Relaxed point defects in HgSe31Mg30Zn (Pm)

Each is one defect in a periodic cell, named by the atoms that it adds and removes. Nearby atoms may have rearranged, and its site needn't be the most stable one. Unless it was free, the lattice is the bulk crystal's, which may come from another functional.

Mg in place of one Hg atom (Mg31Se31Zn, charge +2), loosely relaxed in r2SCAN+rVV10:
63
Lattice="-0.0052 0 10.8782 10.9105 0 -0.0052 0 10.9115 0" pbc="T T T"
Se 8.253 -0.001 2.623
Se -0.002 2.658 2.628
Se 10.907 8.252 2.625
Se 2.65 10.91 2.566
Mg 5.439 0 2.695
Mg 2.734 2.728 2.691
Se 5.452 2.712 2.671
Mg 8.174 2.737 2.69
Mg -0.002 5.453 2.702
Se 2.713 5.453 2.669
Mg 5.455 5.456 2.697
Se 8.196 5.456 2.67
Mg 2.734 8.18 2.688
Se 5.454 8.199 2.672
Mg 8.173 8.175 2.689
Mg 10.908 10.907 2.883
Mg 2.733 -0.001 5.394
Se 5.443 -0.001 5.402
Mg 0.001 2.733 5.402
Se 2.715 2.703 5.408
Mg 5.455 2.738 5.406
Se 8.197 2.712 5.403
Se 0.003 5.454 5.408
Mg 2.737 5.454 5.407
Se 5.451 5.455 5.406
Mg 8.171 5.455 5.405
Mg -0.001 8.173 5.412
Se 2.714 8.207 5.405
Mg 5.455 8.172 5.407
Se 8.196 8.198 5.403
Se 0.006 10.908 5.391
Mg 8.171 10.91 5.408
Mg 0.006 0 7.923
Mg 5.446 0.001 8.111
Mg 2.729 2.728 8.128
Se 5.452 2.712 8.138
Mg 8.174 2.732 8.119
Mg -0.003 5.456 8.115
Se 2.711 5.455 8.143
Mg 5.452 5.455 8.116
Se 8.193 5.455 8.139
Mg 2.729 8.181 8.126
Se 5.451 8.199 8.14
Mg 8.174 8.178 8.119
Se 8.242 0 8.188
Se -0.004 2.665 8.191
Se -0.004 8.243 8.192
Se 2.657 0 8.252
Se 5.419 0.001 10.841
Se 2.663 2.625 10.848
Mg 5.448 2.742 10.844
Se 8.244 2.662 10.846
Mg 0.01 2.923 10.844
Se 0.003 5.454 10.848
Mg 2.743 5.457 10.845
Se 5.449 5.455 10.845
Mg 8.165 5.452 10.844
Mg 0.009 7.987 10.847
Mg 5.443 8.168 10.846
Se 8.244 8.25 10.845
Se 2.664 8.284 10.849
Zn 2.957 10.91 10.841
Mg 7.967 10.91 10.839

Mg in place of one Hg atom (Mg31Se31Zn, charge -2), relaxed in r2SCAN+rVV10:
63
Lattice="-0.0052 0 10.8782 10.9105 0 -0.0052 0 10.9115 0" pbc="T T T"
Se 2.751 8.117 -0.001
Se 8.195 8.146 0.013
Mg 5.424 8.222 -0.001
Mg 8.118 10.842 0.033
Mg 0.031 8.243 0.166
Se 0.031 2.636 2.588
Mg 2.761 2.638 2.591
Mg 0.007 10.694 2.618
Se 5.509 2.707 2.679
Mg 8.228 2.676 2.656
Mg 0.052 5.372 2.672
Se 2.773 5.423 2.715
Mg 5.482 5.422 2.682
Se 8.218 5.409 2.698
Se 5.497 8.142 2.726
Mg 8.21 8.141 2.724
Mg 2.754 8.198 2.671
Mg 5.412 10.877 2.651
Se 8.191 10.864 2.73
Se 0.014 8.038 2.832
Se 2.74 10.876 2.751
Mg 0.062 2.73 5.294
Se 10.901 0.009 5.379
Mg 5.487 2.71 5.386
Se 8.218 2.722 5.38
Se 2.781 2.757 5.363
Mg 8.227 5.44 5.411
Se 0.026 5.473 5.393
Mg 2.766 5.45 5.404
Se 5.513 5.451 5.41
Se 2.774 8.148 5.436
Mg 5.483 8.188 5.437
Mg 2.765 10.91 5.389
Se 5.543 10.905 5.42
Mg 8.222 10.895 5.441
Mg 0.052 8.208 5.49
Se 8.22 8.164 5.451
Se 0.04 2.921 7.939
Se 2.8 0.035 8.013
Mg 0.132 0.255 8.097
Mg 2.774 2.706 8.137
Mg 8.241 2.738 8.113
Se 5.519 2.752 8.099
Se 2.777 5.494 8.093
Mg 5.485 5.476 8.138
Se 8.216 5.479 8.123
Mg 0.058 5.569 8.12
Se 5.507 8.191 8.145
Mg 5.45 0.022 8.187
Se 8.253 0.021 8.185
Mg 8.228 8.214 8.177
Se 0.028 8.282 8.22
Mg 2.76 8.279 8.207
Mg 0.13 2.764 10.595
Zn 0.241 0.083 10.783
Mg 5.453 2.67 10.824
Se 8.249 2.676 10.825
Se 2.795 2.847 10.809
Se -0.005 5.463 10.838
Mg 2.779 5.471 10.843
Se 5.545 5.446 10.85
Mg 8.222 5.424 10.852
Se 5.518 10.898 10.858

Mg in place of one Hg atom (Mg31Se31Zn, charge +1, atomic moments summing to 0.2 μB), loosely relaxed in r2SCAN+rVV10:
63
Lattice="-0.0052 0 10.8782 10.9105 0 -0.0052 0 10.9115 0" pbc="T T T"
Se 2.681 -0.001 2.609
Mg 5.438 -0.001 2.685
Se 8.215 -0.001 2.658
Se -0.001 2.685 2.659
Mg 2.73 2.724 2.684
Se 5.455 2.72 2.679
Mg 8.179 2.732 2.685
Mg -0.001 5.451 2.69
Se 2.72 5.456 2.678
Mg 5.456 5.456 2.692
Se 8.189 5.456 2.678
Mg 2.731 8.187 2.683
Se 5.455 8.19 2.68
Mg 8.177 8.179 2.685
Se 10.908 8.223 2.654
Mg 10.904 10.908 2.723
Mg 2.722 0 5.402
Se 5.446 0 5.403
Mg 0 2.722 5.406
Se 2.719 2.713 5.405
Mg 5.453 2.733 5.406
Se 8.19 2.718 5.402
Se 0.001 5.455 5.408
Mg 2.732 5.454 5.408
Se 5.451 5.455 5.405
Mg 8.176 5.455 5.404
Mg -0.002 8.186 5.413
Se 2.718 8.197 5.404
Mg 5.454 8.177 5.406
Se 8.19 8.191 5.403
Se 0.003 10.909 5.386
Mg 8.181 10.909 5.409
Mg 0.001 0.001 8.048
Mg 5.447 0.001 8.121
Mg 2.724 2.723 8.13
Se 5.452 2.72 8.131
Mg 8.177 2.729 8.121
Mg -0.003 5.456 8.125
Se 2.716 5.456 8.137
Mg 5.451 5.455 8.118
Se 8.187 5.455 8.132
Mg 2.725 8.187 8.128
Se 5.451 8.191 8.133
Mg 8.176 8.182 8.123
Se 2.687 0.001 8.219
Se 8.211 -0.001 8.161
Se 10.905 2.693 8.16
Se 10.905 8.219 8.164
Se 5.437 0.001 10.84
Mg 8.112 0.001 10.842
Se 2.689 2.656 10.845
Mg 5.445 2.73 10.844
Se 8.209 2.694 10.844
Mg 0.002 2.792 10.848
Se 0.002 5.451 10.846
Mg 2.73 5.456 10.846
Se 5.447 5.456 10.844
Mg 8.174 5.453 10.845
Mg 0.002 8.104 10.848
Mg 5.443 8.18 10.847
Se 8.21 8.218 10.844
Se 2.688 8.257 10.846
Zn 2.867 10.909 10.851

Mg in place of one Hg atom (Mg31Se31Zn, charge -1, atomic moments summing to 0.3 μB), loosely relaxed in r2SCAN+rVV10:
63
Lattice="-0.0052 0 10.8782 10.9105 0 -0.0052 0 10.9115 0" pbc="T T T"
Mg 0.049 8.12 0.081
Se 0.028 2.662 2.628
Mg 2.767 2.674 2.627
Mg 5.42 10.896 2.638
Se 5.508 2.717 2.679
Mg 8.221 2.705 2.669
Mg 0.048 5.409 2.697
Se 2.766 5.445 2.71
Mg 5.481 5.44 2.681
Se 8.219 5.432 2.688
Mg 2.76 8.215 2.663
Se 5.501 8.167 2.699
Mg 8.215 8.162 2.699
Mg 0.041 10.791 2.717
Se 2.728 10.902 2.734
Se 8.252 10.887 2.662
Se 0.02 8.104 2.775
Mg 2.757 0.004 5.394
Mg 0.051 2.725 5.363
Mg 5.479 2.717 5.397
Se 8.22 2.726 5.392
Se 2.765 2.755 5.384
Se 0.02 5.451 5.412
Mg 2.765 5.458 5.405
Se 5.505 5.453 5.407
Mg 8.214 5.453 5.405
Se 2.765 8.162 5.418
Mg 5.48 8.19 5.418
Se 8.221 8.18 5.423
Se 5.532 10.909 5.404
Mg 8.21 10.907 5.408
Se 10.895 10.908 5.376
Mg 0.048 8.177 5.459
Se 2.757 0.012 8.044
Mg 0.089 0.108 8.049
Se 5.505 2.741 8.115
Mg 8.222 2.735 8.119
Se 0.028 2.806 8.055
Mg 0.049 5.497 8.123
Se 2.763 5.475 8.101
Mg 5.477 5.467 8.132
Se 8.218 5.469 8.124
Se 5.505 8.192 8.134
Mg 8.22 8.202 8.145
Mg 5.426 0.013 8.173
Se 8.269 0.013 8.171
Mg 2.762 2.692 8.153
Se 0.025 8.246 8.196
Mg 2.763 8.245 8.177
Mg 0.086 2.795 10.743
Zn 0.69 0 10.837
Mg 5.425 2.677 10.836
Se 8.268 2.682 10.833
Se 2.752 2.818 10.831
Mg 2.762 5.47 10.843
Se 5.53 5.458 10.847
Mg 8.205 5.453 10.846
Se 10.894 5.457 10.841
Se 5.46 10.909 10.844
Se 2.729 8.14 10.858
Mg 5.422 8.233 10.858
Se 8.245 8.211 10.865
Mg 8.027 10.899 10.852

Mg in place of one Hg atom (Mg31Se31Zn, charge -3, atomic moments summing to 0.4 μB), relaxed in r2SCAN+rVV10:
63
Lattice="-0.0052 0 10.8782 10.9105 0 -0.0052 0 10.9115 0" pbc="T T T"
Se 8.164 8.097 0
Mg 0.001 8.337 0.033
Mg 8.264 10.807 0.068
Mg 10.893 10.837 2.516
Mg 2.742 2.655 2.626
Se 5.502 2.725 2.706
Mg 8.234 2.684 2.686
Se 0.024 2.758 2.725
Mg 0.046 5.432 2.693
Se 2.78 5.446 2.726
Mg 5.48 5.435 2.684
Se 8.204 5.424 2.711
Mg 2.738 8.22 2.657
Se 5.49 8.15 2.717
Mg 8.211 8.155 2.71
Mg 5.414 10.892 2.656
Se 0.009 8.101 2.777
Se 2.747 10.894 2.755
Se 8.162 10.878 2.779
Mg 0.062 2.748 5.362
Mg 5.488 2.699 5.412
Se 8.208 2.724 5.416
Se 2.793 2.757 5.399
Mg 2.761 5.447 5.412
Se 5.511 5.445 5.417
Mg 8.231 5.436 5.421
Se 0.026 5.475 5.397
Se 2.78 8.144 5.419
Mg 0.046 8.188 5.435
Mg 5.479 8.187 5.425
Se 8.206 8.157 5.437
Se 0.001 10.909 5.403
Mg 2.771 10.909 5.389
Se 5.541 10.898 5.424
Mg 8.229 10.892 5.459
Se 2.836 -0.001 8.004
Se 0.04 2.877 7.983
Se 5.517 2.733 8.117
Se 8.206 5.441 8.125
Mg 0.059 5.503 8.109
Se 2.79 5.462 8.097
Se 0.022 8.144 8.099
Se 5.5 8.161 8.128
Mg 0.149 0.113 8.154
Mg 2.756 2.659 8.19
Mg 8.254 2.696 8.153
Mg 5.486 5.445 8.151
Mg 2.739 8.248 8.197
Mg 8.233 8.18 8.171
Mg 5.47 10.907 8.193
Se 8.232 10.896 8.17
Mg 0.145 2.7 10.736
Zn 0.161 0.1 10.754
Mg 5.471 2.662 10.848
Se 2.831 2.851 10.846
Mg 2.777 5.469 10.849
Se 8.228 2.689 10.859
Se 5.539 5.444 10.859
Mg 8.224 5.407 10.862
Se 0 5.452 10.851
Se 2.752 8.109 10.866
Mg 5.418 8.22 10.864
Se 5.605 10.888 10.87

Mg in place of one Zn atom (HgMg31Se31, charge -2), relaxed in r2SCAN+rVV10:
63
Lattice="-0.0052 0 10.8782 10.9105 0 -0.0052 0 10.9115 0" pbc="T T T"
Se 8.254 2.636 0.003
Mg 5.533 2.722 0.024
Mg 8.156 5.345 0.033
Se 5.437 5.442 0.001
Mg 2.716 5.542 0.023
Se 7.986 7.995 0.013
Mg 5.336 8.164 0.034
Se 2.627 8.267 0.003
Mg 10.658 8.116 0.11
Mg 8.098 10.665 0.111
Hg 10.844 10.856 0.163
Se 2.785 0.03 2.707
Mg 8.253 2.632 2.725
Mg 2.703 2.711 2.717
Se 0.021 2.797 2.711
Se 5.473 2.757 2.736
Se 8.141 5.415 2.743
Se 2.747 5.483 2.737
Mg 5.444 5.455 2.735
Se 5.403 8.15 2.745
Mg 8.191 8.204 2.74
Mg 2.622 8.263 2.725
Mg 10.898 5.439 2.752
Se 10.864 8.061 2.764
Mg 5.426 10.908 2.751
Se 8.047 10.875 2.768
Mg 2.676 0.032 5.375
Mg 0.023 2.688 5.378
Mg 5.477 2.72 5.436
Mg 8.188 5.434 5.444
Mg 2.708 5.487 5.435
Mg 5.424 8.202 5.445
Mg 10.877 8.24 5.411
Mg 8.226 10.887 5.412
Se 5.457 0.007 5.497
Se 10.905 0.01 5.462
Se 8.192 2.719 5.463
Se 2.757 2.768 5.451
Se 5.448 5.46 5.472
Se 10.904 5.466 5.498
Se 2.71 8.2 5.463
Se 8.146 8.155 5.475
Se 2.765 0.043 8.136
Mg 0.064 0.077 8.062
Se 0.033 2.777 8.132
Mg 5.477 0.013 8.161
Se 5.489 2.744 8.165
Mg 8.226 2.699 8.176
Mg 2.753 2.764 8.156
Se 8.172 5.433 8.168
Mg 0 5.49 8.165
Se 2.731 5.499 8.163
Mg 5.454 5.468 8.178
Mg 2.687 8.236 8.176
Se 5.421 8.186 8.169
Mg 8.162 8.175 8.19
Se 10.879 8.235 8.2
Se 8.221 10.893 8.201
Se 10.888 5.444 10.844
Se 5.417 10.904 10.845
Mg 2.699 0.209 10.864
Mg 0.193 2.728 10.869
Se 2.864 2.874 10.868

Mg in place of one Zn atom (HgMg31Se31, charge -1, atomic moments summing to 0.3 μB), relaxed in r2SCAN+rVV10:
63
Lattice="-0.0052 0 10.8782 10.9105 0 -0.0052 0 10.9115 0" pbc="T T T"
Mg 2.812 0.12 0.029
Mg 5.495 2.743 0.026
Se 8.238 2.663 0.003
Mg 0.111 2.832 0.032
Se 2.804 2.809 -0.001
Mg 8.158 5.406 0.028
Mg 2.734 5.505 0.026
Se 8.091 8.1 0.004
Mg 5.396 8.167 0.03
Se 2.654 8.251 0.003
Mg 10.785 8.064 0.061
Mg 8.046 10.794 0.061
Hg 10.89 10.903 0.39
Se 2.786 0.015 2.706
Mg 2.694 2.702 2.731
Mg 8.233 2.661 2.734
Se 0.007 2.795 2.71
Se 5.461 2.752 2.731
Se 8.146 5.436 2.731
Mg 10.899 5.448 2.742
Se 2.743 5.471 2.734
Mg 5.444 5.455 2.739
Se 10.885 8.085 2.72
Mg 2.653 8.243 2.735
Se 5.425 8.156 2.733
Mg 8.203 8.214 2.734
Mg 5.438 10.909 2.742
Se 8.075 10.895 2.722
Mg 2.666 0.02 5.385
Se 10.897 0.001 5.402
Mg 0.01 2.678 5.387
Mg 5.463 2.723 5.439
Mg 8.18 5.441 5.439
Mg 2.71 5.475 5.439
Mg 5.43 8.194 5.441
Mg 10.886 8.236 5.385
Mg 8.223 10.896 5.385
Se 5.448 0.004 5.488
Se 2.736 2.749 5.461
Se 8.187 2.718 5.465
Se 5.446 5.458 5.468
Se 10.901 5.456 5.489
Se 2.708 8.196 5.465
Se 8.159 8.169 5.464
Mg 0.005 0.017 7.972
Mg 5.449 0.005 8.146
Mg 10.901 5.46 8.146
Se 2.695 0.024 8.203
Se 0.013 2.705 8.2
Mg 2.735 2.748 8.168
Se 5.468 2.731 8.173
Mg 8.201 2.707 8.172
Se 8.171 5.438 8.173
Se 2.717 5.48 8.172
Mg 5.444 5.459 8.166
Mg 2.694 8.213 8.172
Se 5.426 8.186 8.174
Mg 8.161 8.173 8.175
Se 10.882 8.229 8.214
Se 8.215 10.895 8.215
Se 5.424 -0.001 10.832
Se 10.893 5.451 10.831
Se 5.445 5.456 10.874

Mg in place of one Se atom (HgMg31Se30Zn, charge +2), loosely relaxed in r2SCAN+rVV10:
63
Lattice="-0.0052 0 10.8782 10.9105 0 -0.0052 0 10.9115 0" pbc="T T T"
Mg 8.05 0.015 0.001
Se 2.705 2.67 0.023
Se 8.182 2.706 0.025
Mg 5.442 2.759 0.004
Se 5.456 5.47 0.01
Se 8.231 8.246 0
Hg 0.196 0.128 0.132
Se 0.001 5.462 0.072
Mg 10.876 2.905 0.38
Se 2.708 0.027 2.624
Mg 5.445 0.026 2.732
Se 8.178 0.058 2.7
Mg 2.784 2.72 2.694
Mg 8.067 2.741 2.708
Se 5.432 2.772 2.74
Se 2.641 5.433 2.701
Se 8.255 5.435 2.708
Mg 5.448 5.487 2.731
Mg 2.72 8.215 2.706
Se 5.457 8.189 2.706
Mg 8.189 8.221 2.716
Se 10.907 8.41 2.669
Mg 10.904 5.793 2.753
Mg 10.875 0.471 2.879
Mg 2.733 0.003 5.434
Se 5.434 0.03 5.437
Mg 8.16 0.009 5.436
Se 0.004 0.082 5.424
Se 2.637 2.727 5.391
Se 8.255 2.735 5.401
Mg 5.441 2.756 5.448
Mg 2.726 5.471 5.435
Se 5.447 5.467 5.434
Mg 8.171 5.477 5.439
Se 10.907 5.452 5.414
Se 2.707 8.211 5.421
Mg 5.452 8.196 5.435
Se 8.195 8.212 5.425
Mg 10.905 8.227 5.424
Mg 10.902 2.781 5.745
Mg -0.001 0.002 8.037
Mg 5.451 0.016 8.138
Se 5.445 2.737 8.143
Mg 2.727 8.189 8.147
Mg 8.177 8.191 8.147
Se 2.693 0.017 8.24
Se 8.219 0.015 8.195
Mg 2.707 2.737 8.176
Mg 8.178 2.745 8.17
Mg -0.005 5.463 8.18
Se 2.706 5.455 8.164
Mg 5.447 5.473 8.153
Se 8.193 5.463 8.165
Se -0.002 8.21 8.173
Se 5.452 8.207 8.16
Se 10.895 2.703 8.359
Zn 3.009 10.908 10.849
Se 5.454 0.017 10.869
Mg 2.74 5.464 10.866
Mg 8.161 5.476 10.868
Mg 0.008 8.062 10.86
Mg 5.457 8.181 10.872
Se 2.701 8.253 10.869

Mg in place of one Se atom (HgMg31Se30Zn, charge +4), loosely relaxed in r2SCAN+rVV10:
63
Lattice="-0.0052 0 10.8782 10.9105 0 -0.0052 0 10.9115 0" pbc="T T T"
Hg 0.296 0.056 0.034
Se 5.496 0.08 0.037
Mg 5.498 2.788 0.007
Mg 2.748 5.511 0.011
Se 5.435 5.473 0.03
Mg 8.159 5.517 0.009
Mg 5.465 8.21 0.005
Se 8.225 8.266 0.023
Se 2.665 8.351 0.023
Se 2.526 2.604 0.112
Se 8.34 2.721 0.091
Se 0.024 5.48 0.078
Mg 5.45 0.034 2.742
Se 2.561 0.102 2.658
Se 8.359 0.134 2.666
Mg 2.911 2.771 2.748
Se 5.441 2.751 2.707
Mg 7.972 2.786 2.749
Se 2.654 5.429 2.705
Se 8.244 5.435 2.718
Mg 5.45 5.516 2.748
Mg 2.731 8.216 2.738
Mg 8.156 8.215 2.735
Se 5.445 8.254 2.714
Se 10.896 8.254 2.683
Mg 10.905 5.718 2.765
Mg 10.899 10.709 2.957
Mg 2.745 0.035 5.445
Mg 8.163 0.038 5.449
Se 0.004 0.112 5.411
Se 5.445 0.062 5.421
Se 2.65 2.758 5.387
Se 8.238 2.759 5.388
Se 10.906 5.443 5.4
Se 5.444 5.486 5.438
Se 2.691 8.241 5.435
Se 8.195 8.248 5.429
Mg 5.442 2.784 5.47
Mg 2.735 5.504 5.461
Mg 8.159 5.511 5.459
Mg 5.444 8.219 5.462
Mg 10.895 8.188 5.465
Mg 10.898 2.803 5.657
Mg 10.885 0.01 7.948
Mg 5.46 0.032 8.143
Mg 10.896 5.522 8.131
Se 8.227 0.055 8.209
Se 10.89 2.72 8.179
Mg 2.717 2.77 8.164
Se 5.433 2.753 8.204
Mg 8.152 2.776 8.152
Se 2.692 5.475 8.205
Mg 5.443 5.51 8.16
Se 8.192 5.481 8.189
Mg 2.723 8.216 8.158
Se 5.434 8.242 8.188
Mg 8.149 8.216 8.157
Se 10.894 8.258 8.195
Se 2.667 0.059 8.266
Mg 10.881 3.015 10.644
Zn 3.086 0.006 10.822
Mg 8.095 0.023 10.866
Mg 10.874 8.022 10.852

Mg in place of one Se atom (HgMg31Se30Zn, charge +3, atomic moments summing to 0.3 μB), loosely relaxed in r2SCAN+rVV10:
63
Lattice="-0.0052 0 10.8782 10.9105 0 -0.0052 0 10.9115 0" pbc="T T T"
Mg 8.073 0.031 0.001
Se 5.476 0.054 0.015
Se 2.638 2.651 0.048
Mg 5.455 2.78 -0.002
Mg 10.881 2.972 -0.002
Se 5.447 5.479 0.019
Mg 8.161 5.509 0
Mg 5.466 8.202 -0.003
Se 2.692 8.303 0.003
Se 8.232 8.266 0.011
Hg 0.246 0.148 0.124
Se 8.247 2.726 0.052
Se 0.011 5.49 0.074
Se 2.649 0.064 2.638
Mg 5.452 0.029 2.74
Se 8.246 0.088 2.692
Mg 2.855 2.745 2.709
Se 5.439 2.766 2.723
Mg 8.021 2.761 2.723
Se 2.644 5.433 2.699
Se 8.252 5.439 2.713
Mg 5.448 5.501 2.739
Mg 2.731 8.22 2.719
Se 5.449 8.219 2.71
Mg 8.164 8.218 2.726
Se 10.901 8.354 2.677
Mg 10.903 5.759 2.757
Mg 10.88 0.049 2.927
Mg 2.741 0.024 5.439
Se 0.003 0.096 5.437
Se 5.44 0.051 5.431
Se 2.639 2.747 5.383
Se 8.251 2.753 5.392
Mg 2.73 5.493 5.445
Se 5.445 5.482 5.436
Mg 8.164 5.499 5.45
Se 10.906 5.452 5.404
Se 2.701 8.229 5.424
Mg 5.449 8.214 5.448
Se 8.194 8.233 5.427
Mg 8.157 0.03 5.451
Mg 5.441 2.774 5.452
Mg 10.901 8.213 5.452
Mg 10.899 2.792 5.694
Mg 10.905 0 8.018
Mg 5.458 0.028 8.142
Mg 2.728 8.207 8.147
Se 2.69 0.041 8.244
Se 8.225 0.041 8.208
Mg 2.721 2.759 8.162
Se 5.443 2.75 8.165
Mg 8.161 2.767 8.16
Se 2.7 5.47 8.18
Mg 5.446 5.496 8.157
Se 8.193 5.478 8.176
Mg 10.903 5.499 8.15
Se 5.446 8.228 8.172
Mg 8.164 8.211 8.152
Se 10.904 8.232 8.179
Se 10.895 2.72 8.277
Mg 10.903 8.067 10.844
Zn 3.047 10.906 10.819
Mg 2.744 5.495 10.873

Mg in place of one Se atom (HgMg31Se30Zn, charge +1, atomic moments summing to 0.5 μB), relaxed in r2SCAN+rVV10:
63
Lattice="-0.0052 0 10.8782 10.9105 0 -0.0052 0 10.9115 0" pbc="T T T"
Se 8.183 2.704 0.029
Se 2.777 2.827 0.031
Mg 5.458 2.771 0.012
Se 5.483 5.491 0.012
Mg 8.165 5.46 -0.005
Se 8.176 8.198 -0.001
Mg 8.149 10.894 0.004
Hg 0.23 0.05 0.084
Se 10.887 5.454 0.07
Mg 0.028 2.853 0.373
Se 2.733 0.046 2.748
Mg 5.438 0.03 2.735
Se 8.163 0.051 2.713
Mg 2.79 2.726 2.691
Mg 8.088 2.732 2.706
Se 8.257 5.432 2.721
Se 2.647 5.453 2.729
Mg 5.445 5.492 2.729
Mg 2.712 8.242 2.695
Se 5.448 8.188 2.717
Mg 8.178 8.223 2.71
Se 10.896 8.399 2.679
Mg 10.893 0.449 2.833
Se 5.448 2.784 2.756
Mg 0.001 5.779 2.754
Mg 2.745 0.016 5.429
Se 5.468 0.034 5.444
Mg 8.159 0.008 5.433
Se 10.887 0.087 5.405
Se 8.263 2.74 5.409
Se 2.643 2.761 5.402
Se 10.897 5.44 5.415
Mg 2.726 5.482 5.439
Se 5.459 5.471 5.439
Mg 8.173 5.472 5.442
Se 2.703 8.196 5.421
Mg 5.442 8.206 5.435
Se 8.189 8.202 5.421
Mg 10.903 8.224 5.416
Mg 5.441 2.754 5.454
Mg 0.004 2.768 5.744
Mg -0.004 10.893 8.031
Se 2.709 0.021 8.118
Mg 5.435 0.013 8.146
Se 5.455 2.744 8.143
Se 2.703 5.465 8.148
Mg 8.163 8.187 8.148
Se 10.89 8.193 8.148
Se 8.196 0.005 8.176
Mg 2.718 2.731 8.197
Mg 8.181 2.729 8.183
Mg 0.002 5.453 8.189
Mg 5.442 5.473 8.162
Se 8.198 5.451 8.161
Mg 2.717 8.209 8.155
Se 5.445 8.199 8.152
Se 10.904 2.685 8.362
Mg 10.867 8.073 10.849
Se 5.411 0.023 10.872
Zn 2.891 0.073 10.851
Mg 2.75 5.495 10.874
Se 2.682 8.185 10.865
Mg 5.424 8.198 10.873

Hg in place of one Mg atom (Hg2Mg29Se31Zn, charge -2), relaxed in r2SCAN+rVV10:
63
Lattice="-0.0052 0 10.8782 10.9105 0 -0.0052 0 10.9115 0" pbc="T T T"
Mg 10.908 8.128 0.04
Mg 8.192 10.899 0.043
Hg 10.707 10.752 1.575
Se 2.749 10.902 2.519
Se 10.893 2.796 2.643
Mg 2.675 2.684 2.672
Mg 8.187 2.666 2.709
Se 5.426 2.759 2.661
Se 2.748 5.436 2.665
Mg 5.434 5.445 2.695
Se 8.129 5.437 2.675
Mg 10.892 5.389 2.709
Se 5.423 8.137 2.672
Mg 2.661 8.201 2.691
Mg 8.197 8.216 2.729
Mg 5.35 10.903 2.689
Se 10.892 7.957 2.754
Se 7.908 10.901 2.78
Se 0.014 10.905 5.285
Mg -0.002 2.606 5.406
Se 2.739 2.735 5.382
Mg 5.449 2.702 5.398
Se 8.159 2.742 5.411
Se 10.906 5.442 5.424
Mg 2.698 5.453 5.395
Se 5.45 5.453 5.408
Mg 8.201 5.453 5.411
Se 2.74 8.173 5.399
Mg 5.447 8.206 5.408
Se 8.154 8.165 5.43
Mg 10.905 8.292 5.431
Mg 2.609 10.91 5.392
Se 5.383 10.91 5.399
Mg 8.315 10.909 5.423
Se 2.933 0.01 8.122
Mg 5.527 0.011 8.092
Se 8.143 0.005 8.141
Mg 2.702 2.702 8.096
Mg 8.238 2.7 8.115
Se 5.473 2.771 8.133
Se 0.011 2.894 8.085
Mg 0.012 5.503 8.116
Se 2.767 5.47 8.127
Mg 5.468 5.467 8.116
Mg 2.703 8.233 8.112
Se 5.467 8.16 8.147
Mg 8.226 8.227 8.132
Se 8.163 5.466 8.151
Se 0.008 8.137 8.165
Hg 0.205 0.124 9.455
Zn 2.928 0.014 10.749
Se 5.477 0.003 10.819
Se 2.72 2.707 10.821
Mg 5.458 2.725 10.837
Se 8.227 2.683 10.85
Mg 0.024 2.81 10.805
Se 0.001 5.463 10.837
Mg 2.726 5.465 10.833
Se 5.46 5.46 10.839
Se 2.687 8.237 10.84
Mg 8.194 5.454 10.858
Mg 5.447 8.196 10.855
Se 8.204 8.208 10.869

Hg in place of one Mg atom (Hg2Mg29Se31Zn, charge -4), loosely relaxed in r2SCAN+rVV10:
63
Lattice="-0.0052 0 10.8782 10.9105 0 -0.0052 0 10.9115 0" pbc="T T T"
Mg 0.03 8.105 0.032
Se 8.21 8.182 -0.001
Se 5.442 10.9 0.016
Mg 8.123 10.89 0.033
Hg 10.873 10.753 1.33
Se 10.903 2.763 2.648
Mg 2.697 2.644 2.683
Mg 8.212 2.656 2.706
Se 5.464 2.765 2.688
Mg 0.016 5.395 2.708
Se 2.765 5.434 2.728
Mg 5.451 5.443 2.706
Se 8.159 5.438 2.698
Se 5.458 8.123 2.704
Mg 8.23 8.231 2.727
Mg 2.688 8.252 2.7
Mg 5.396 10.899 2.732
Se 0.002 7.994 2.754
Se 7.995 10.899 2.76
Se 2.822 10.909 2.917
Mg 0.015 2.599 5.387
Mg 5.452 2.685 5.417
Se 2.753 2.783 5.415
Se 8.175 2.761 5.417
Mg 2.713 5.455 5.422
Se 5.483 5.454 5.422
Mg 8.215 5.452 5.424
Se 10.905 5.459 5.4
Se 2.756 8.129 5.434
Se 8.181 8.144 5.438
Mg 5.459 8.221 5.427
Mg 0.018 8.301 5.419
Se 5.569 10.91 5.426
Mg 8.27 10.907 5.447
Mg 2.597 0 5.452
Se 10.856 10.907 5.483
Se 2.914 0.006 7.987
Mg 2.686 2.677 8.137
Mg 8.231 2.687 8.125
Se 5.464 2.785 8.147
Se -0.003 2.987 8.053
Mg 0.017 5.531 8.118
Se 2.768 5.477 8.118
Mg 5.453 5.465 8.142
Se 8.154 5.473 8.149
Mg 8.215 8.247 8.146
Mg 5.435 0.005 8.152
Se 7.985 0.008 8.185
Se -0.003 8.111 8.178
Se 5.47 8.138 8.158
Mg 2.707 8.261 8.16
Hg 0.085 0.163 9.24
Zn 2.479 0.018 10.848
Mg 0.044 2.732 10.757
Mg 5.424 2.68 10.852
Se 8.21 2.693 10.852
Se 2.731 2.863 10.851
Mg 8.197 5.442 10.866
Se 10.868 5.432 10.856
Mg 2.742 5.456 10.862
Se 5.522 5.458 10.865
Se 2.719 8.046 10.868
Mg 5.426 8.215 10.873
